Relaxed structures from a DFT study of CF4 adsorbed on bare anatase TiO2(101)

They can include metastable forms and reference structures, such as a clean host or a free molecule. Learned potentials proposed many of the starting structures, and made any amorphous part.

A slab (CF4O96Ti48), relaxed in r2SCAN+rVV10 with the first 36 atoms held:
149
Lattice="11.3252 0 0 0 10.2475 0 0 0 30" pbc="T T F"
O 3.773 1.525 5
O 7.548 1.525 5
O 11.323 1.525 5
O 1.885 6.649 5
O 5.661 6.649 5
O 9.436 6.649 5
O 1.886 3.627 5.66
O 5.661 3.627 5.66
O 9.436 3.627 5.66
O 3.773 8.751 5.66
O 7.548 8.751 5.66
O 11.323 8.751 5.66
Ti 3.774 3.12 5.878
Ti 7.549 3.12 5.878
Ti 11.324 3.12 5.878
Ti 1.886 8.243 5.878
Ti 5.661 8.243 5.878
Ti 9.436 8.243 5.878
Ti 3.773 0.345 6.408
Ti 7.548 0.345 6.408
Ti 11.323 0.345 6.408
O 3.773 5.083 6.402
O 7.548 5.083 6.402
O 11.323 5.083 6.402
Ti 1.885 5.469 6.408
Ti 5.66 5.469 6.408
Ti 9.435 5.469 6.408
O 1.886 10.207 6.402
O 5.661 10.207 6.402
O 9.436 10.207 6.402
O 3.773 2.171 7.378
O 7.549 2.171 7.378
O 11.324 2.171 7.378
O 1.886 7.295 7.378
O 5.661 7.295 7.378
O 9.436 7.295 7.378
O 1.886 5.041 8.451
O 5.661 5.041 8.451
O 9.435 5.041 8.451
O 3.773 10.163 8.452
O 7.548 10.164 8.452
O 11.323 10.163 8.453
Ti 3.774 1.669 9.322
Ti 7.548 1.669 9.322
Ti 11.323 1.666 9.322
Ti 1.886 6.793 9.321
Ti 5.661 6.793 9.322
Ti 9.436 6.793 9.322
O 1.886 2.068 9.372
O 5.661 2.069 9.371
O 9.436 2.068 9.372
O 3.773 7.193 9.371
O 7.549 7.193 9.371
O 11.323 7.193 9.371
O 3.773 3.565 9.941
O 7.549 3.565 9.942
O 11.323 3.565 9.941
O 1.886 8.688 9.945
O 5.661 8.688 9.945
O 9.436 8.688 9.945
Ti 1.885 3.949 9.989
Ti 5.661 3.951 9.99
Ti 9.437 3.95 9.99
Ti 3.773 9.075 9.992
Ti 7.549 9.075 9.992
Ti 11.323 9.073 9.996
O 3.774 0.608 10.845
O 7.548 0.608 10.845
O 11.323 0.606 10.846
O 1.885 5.732 10.845
O 5.661 5.732 10.844
O 9.437 5.732 10.845
O 1.885 3.526 11.957
O 5.661 3.527 11.959
O 9.437 3.526 11.958
O 11.323 8.647 11.967
O 3.772 8.65 11.961
O 7.55 8.651 11.961
Ti 3.774 0.185 12.815
Ti 7.548 0.185 12.815
Ti 11.323 0.18 12.816
Ti 1.885 5.311 12.81
Ti 5.661 5.31 12.812
Ti 9.436 5.31 12.812
O 1.885 0.57 12.861
O 5.661 0.571 12.862
O 9.436 0.57 12.862
O 3.773 5.697 12.86
O 7.549 5.697 12.86
O 11.324 5.696 12.866
O 3.774 2.066 13.433
O 7.548 2.066 13.434
O 11.323 2.065 13.434
O 1.886 7.188 13.444
O 5.661 7.191 13.433
O 9.436 7.188 13.443
Ti 1.885 2.464 13.478
Ti 5.661 2.468 13.483
Ti 9.437 2.466 13.482
Ti 3.774 7.591 13.485
Ti 7.548 7.591 13.485
Ti 11.323 7.589 13.499
O 1.889 4.218 14.346
O 5.661 4.221 14.35
O 9.433 4.219 14.348
O 3.773 9.346 14.353
O 7.549 9.346 14.354
O 11.324 9.344 14.358
O 1.887 1.968 15.426
O 5.661 1.968 15.431
O 9.436 1.969 15.429
O 3.784 7.096 15.431
O 7.54 7.096 15.431
O 11.322 7.092 15.45
Ti 1.885 3.805 16.377
Ti 5.661 3.797 16.395
Ti 9.438 3.803 16.387
O 3.775 4.187 16.385
O 7.547 4.187 16.386
O 11.323 4.194 16.375
Ti -0.001 8.92 16.402
Ti 3.772 8.924 16.398
Ti 7.55 8.924 16.397
O 1.886 9.315 16.394
O 5.66 9.313 16.395
O 9.437 9.313 16.396
Ti 1.885 1.028 16.93
Ti 5.661 1.022 16.931
Ti 9.438 1.026 16.932
Ti 3.777 6.145 16.928
Ti 7.546 6.145 16.928
Ti 11.324 6.144 16.959
O 1.892 5.644 17.134
O 9.429 5.644 17.14
O -0.001 0.521 17.158
O 3.772 0.52 17.157
O 7.549 0.519 17.156
O 5.661 5.637 17.16
O 1.877 2.634 17.798
O 5.661 2.622 17.805
O 9.444 2.629 17.802
O 3.769 7.745 17.805
O 7.55 7.745 17.804
O 0.003 7.754 17.818
F 11.223 5.044 19.292
F 1.923 4.822 20.048
C 0.654 4.585 20.311
F 0.444 3.297 20.446
F 0.296 5.223 21.408

A slab (CF4O96Ti48), relaxed in r2SCAN+rVV10 with the first 36 atoms held:
149
Lattice="11.3252 0 0 0 10.2475 0 0 0 30" pbc="T T F"
O 3.773 1.525 5
O 7.548 1.525 5
O 11.323 1.525 5
O 1.885 6.649 5
O 5.661 6.649 5
O 9.436 6.649 5
O 1.886 3.627 5.66
O 5.661 3.627 5.66
O 9.436 3.627 5.66
O 3.773 8.751 5.66
O 7.548 8.751 5.66
O 11.323 8.751 5.66
Ti 3.774 3.12 5.878
Ti 7.549 3.12 5.878
Ti 11.324 3.12 5.878
Ti 1.886 8.243 5.878
Ti 5.661 8.243 5.878
Ti 9.436 8.243 5.878
Ti 3.773 0.345 6.408
Ti 7.548 0.345 6.408
Ti 11.323 0.345 6.408
O 3.773 5.083 6.402
O 7.548 5.083 6.402
O 11.323 5.083 6.402
Ti 1.885 5.469 6.408
Ti 5.66 5.469 6.408
Ti 9.435 5.469 6.408
O 1.886 10.207 6.402
O 5.661 10.207 6.402
O 9.436 10.207 6.402
O 3.773 2.171 7.378
O 7.549 2.171 7.378
O 11.324 2.171 7.378
O 1.886 7.295 7.378
O 5.661 7.295 7.378
O 9.436 7.295 7.378
O 1.885 5.04 8.45
O 5.66 5.04 8.451
O 9.435 5.04 8.451
O 3.773 10.163 8.451
O 7.548 10.162 8.453
O 11.323 10.163 8.451
Ti 3.773 1.668 9.322
Ti 7.548 1.666 9.321
Ti 11.323 1.668 9.322
Ti 1.886 6.793 9.322
Ti 5.661 6.792 9.322
Ti 9.436 6.793 9.321
O 1.886 2.068 9.371
O 5.661 2.068 9.371
O 9.435 2.068 9.371
O 3.773 7.193 9.37
O 7.548 7.192 9.371
O 11.323 7.193 9.37
O 3.773 3.564 9.942
O 7.548 3.564 9.941
O 11.323 3.564 9.942
O 1.886 8.688 9.944
O 5.661 8.688 9.945
O 9.436 8.688 9.945
Ti 5.661 3.95 9.99
Ti 9.435 3.95 9.989
Ti 1.886 3.95 9.989
Ti 3.773 9.074 9.991
Ti 7.548 9.073 9.995
Ti 11.323 9.074 9.991
O 3.773 0.607 10.845
O 7.548 0.606 10.846
O 11.323 0.607 10.844
O 1.886 5.731 10.844
O 5.661 5.731 10.845
O 9.435 5.732 10.844
O 1.885 3.526 11.959
O 5.661 3.525 11.958
O 9.435 3.526 11.957
O 3.775 8.649 11.961
O 7.548 8.645 11.966
O 11.322 8.649 11.961
Ti 3.773 0.184 12.814
Ti 7.547 0.179 12.814
Ti 11.323 0.184 12.814
Ti 1.885 5.308 12.812
Ti 5.661 5.309 12.813
Ti 9.435 5.309 12.811
O 1.885 0.57 12.861
O 5.661 0.569 12.862
O 9.435 0.569 12.86
O 3.773 5.695 12.86
O 7.548 5.694 12.863
O 11.323 5.695 12.86
O 3.773 2.065 13.434
O 7.548 2.064 13.434
O 11.323 2.065 13.433
O 1.885 7.189 13.434
O 5.661 7.187 13.444
O 9.436 7.187 13.443
Ti 1.885 2.466 13.482
Ti 5.661 2.465 13.481
Ti 9.434 2.464 13.479
Ti 3.773 7.589 13.484
Ti 7.548 7.586 13.498
Ti 11.323 7.59 13.484
O 1.886 4.219 14.35
O 5.659 4.218 14.349
O 9.437 4.218 14.348
O 3.772 9.344 14.353
O 7.548 9.342 14.355
O 11.323 9.344 14.353
O 1.885 1.966 15.43
O 5.66 1.968 15.428
O 9.436 1.967 15.425
O 0.005 7.093 15.43
O 3.765 7.093 15.43
O 7.549 7.086 15.447
Ti 1.886 3.794 16.394
Ti 5.662 3.801 16.389
Ti 9.434 3.8 16.384
O -0.001 4.186 16.385
O 3.772 4.185 16.386
O 7.549 4.194 16.382
Ti 3.773 8.921 16.396
Ti 7.546 8.92 16.395
Ti 11.321 8.92 16.397
O 1.884 9.31 16.393
O 5.659 9.313 16.389
O 9.435 9.31 16.391
Ti 1.884 1.019 16.93
Ti 5.66 1.023 16.929
Ti 9.434 1.022 16.926
Ti 0.002 6.142 16.928
Ti 3.77 6.143 16.929
Ti 7.546 6.144 16.961
O 5.654 5.641 17.146
O 9.444 5.641 17.149
O 3.772 0.516 17.156
O 7.547 0.518 17.152
O 11.321 0.516 17.155
O 1.886 5.635 17.16
O 1.884 2.62 17.804
O 5.665 2.626 17.801
O 9.43 2.624 17.796
O 3.774 7.744 17.804
O 11.319 7.742 17.805
O 7.542 7.76 17.812
F 7.58 5.207 19.316
F 9.474 4.501 20.109
F 9.016 6.609 20.149
C 8.524 5.396 20.268
F 7.949 5.248 21.443

A slab (CF4O96Ti48), relaxed in r2SCAN+rVV10 with the first 36 atoms held:
149
Lattice="11.3252 0 0 0 10.2475 0 0 0 30" pbc="T T F"
O 3.773 1.525 5
O 7.548 1.525 5
O 11.323 1.525 5
O 1.885 6.649 5
O 5.661 6.649 5
O 9.436 6.649 5
O 1.886 3.627 5.66
O 5.661 3.627 5.66
O 9.436 3.627 5.66
O 3.773 8.751 5.66
O 7.548 8.751 5.66
O 11.323 8.751 5.66
Ti 3.774 3.12 5.878
Ti 7.549 3.12 5.878
Ti 11.324 3.12 5.878
Ti 1.886 8.243 5.878
Ti 5.661 8.243 5.878
Ti 9.436 8.243 5.878
Ti 3.773 0.345 6.408
Ti 7.548 0.345 6.408
Ti 11.323 0.345 6.408
O 3.773 5.083 6.402
O 7.548 5.083 6.402
O 11.323 5.083 6.402
Ti 1.885 5.469 6.408
Ti 5.66 5.469 6.408
Ti 9.435 5.469 6.408
O 1.886 10.207 6.402
O 5.661 10.207 6.402
O 9.436 10.207 6.402
O 3.773 2.171 7.378
O 7.549 2.171 7.378
O 11.324 2.171 7.378
O 1.886 7.295 7.378
O 5.661 7.295 7.378
O 9.436 7.295 7.378
O 1.886 5.041 8.451
O 5.661 5.041 8.451
O 9.436 5.041 8.451
O 3.774 10.163 8.453
O 7.548 10.164 8.452
O 11.324 10.164 8.452
Ti 3.774 1.666 9.322
Ti 7.548 1.669 9.322
Ti 11.323 1.669 9.322
Ti 1.886 6.794 9.321
Ti 5.661 6.793 9.322
Ti 9.436 6.793 9.322
O 1.886 2.069 9.371
O 5.661 2.069 9.371
O 9.436 2.069 9.371
O 3.773 7.193 9.371
O 7.548 7.194 9.371
O 11.324 7.194 9.371
O 3.773 3.565 9.941
O 7.548 3.565 9.942
O 11.324 3.565 9.942
O 1.886 8.688 9.945
O 5.661 8.688 9.945
O 9.436 8.689 9.945
Ti 1.887 3.95 9.989
Ti 5.66 3.95 9.99
Ti 9.436 3.951 9.989
Ti 3.774 9.074 9.996
Ti 7.548 9.075 9.992
Ti 11.324 9.075 9.991
O 3.774 0.607 10.847
O 7.549 0.609 10.845
O 11.323 0.609 10.845
O 1.887 5.733 10.845
O 5.66 5.732 10.845
O 9.436 5.732 10.844
O 1.887 3.526 11.957
O 5.66 3.527 11.958
O 9.436 3.527 11.959
O 3.773 8.647 11.967
O 0.001 8.651 11.961
O 7.547 8.651 11.961
Ti 3.774 0.181 12.816
Ti 7.549 0.185 12.815
Ti 11.323 0.185 12.815
Ti 1.887 5.312 12.809
Ti 5.661 5.311 12.812
Ti 9.436 5.31 12.812
O 1.886 0.571 12.86
O 5.661 0.571 12.862
O 9.436 0.571 12.862
O 3.773 5.696 12.865
O 7.548 5.697 12.86
O 11.324 5.698 12.86
O 3.773 2.066 13.436
O 7.549 2.067 13.434
O 11.323 2.067 13.433
O 1.886 7.188 13.446
O 5.661 7.189 13.442
O 9.436 7.191 13.432
Ti 1.887 2.465 13.478
Ti 5.66 2.466 13.482
Ti 9.436 2.468 13.483
Ti 3.774 7.59 13.499
Ti 7.549 7.591 13.486
Ti 11.323 7.591 13.485
O 1.882 4.218 14.346
O 5.665 4.219 14.348
O 9.436 4.221 14.35
O -0.001 9.346 14.353
O 3.773 9.345 14.358
O 7.548 9.346 14.354
O 1.884 1.968 15.427
O 5.662 1.969 15.429
O 9.437 1.969 15.431
O 3.779 7.093 15.449
O 7.556 7.096 15.431
O 11.311 7.098 15.43
Ti 1.888 3.806 16.377
Ti 5.659 3.803 16.387
Ti 9.435 3.797 16.395
O 3.774 4.194 16.373
O 7.55 4.187 16.385
O 11.321 4.187 16.386
Ti 0 8.924 16.398
Ti 3.772 8.92 16.402
Ti 7.547 8.924 16.397
O 1.886 9.316 16.394
O 5.66 9.313 16.397
O 9.437 9.314 16.395
Ti 1.887 1.03 16.932
Ti 5.659 1.026 16.932
Ti 9.436 1.022 16.932
Ti 7.551 6.145 16.929
Ti 11.319 6.145 16.927
Ti 3.774 6.144 16.958
O 1.88 5.646 17.125
O 5.668 5.643 17.144
O 0 0.52 17.158
O 3.773 0.521 17.158
O 7.548 0.519 17.156
O 9.435 5.637 17.16
O 1.897 2.636 17.799
O 5.654 2.629 17.802
O 9.436 2.622 17.805
O 0.004 7.745 17.805
O 7.548 7.746 17.805
O 3.767 7.753 17.819
F 3.829 5.013 19.274
F 1.791 4.974 20.03
C 3.046 4.706 20.329
F 3.19 3.431 20.604
F 3.429 5.44 21.355
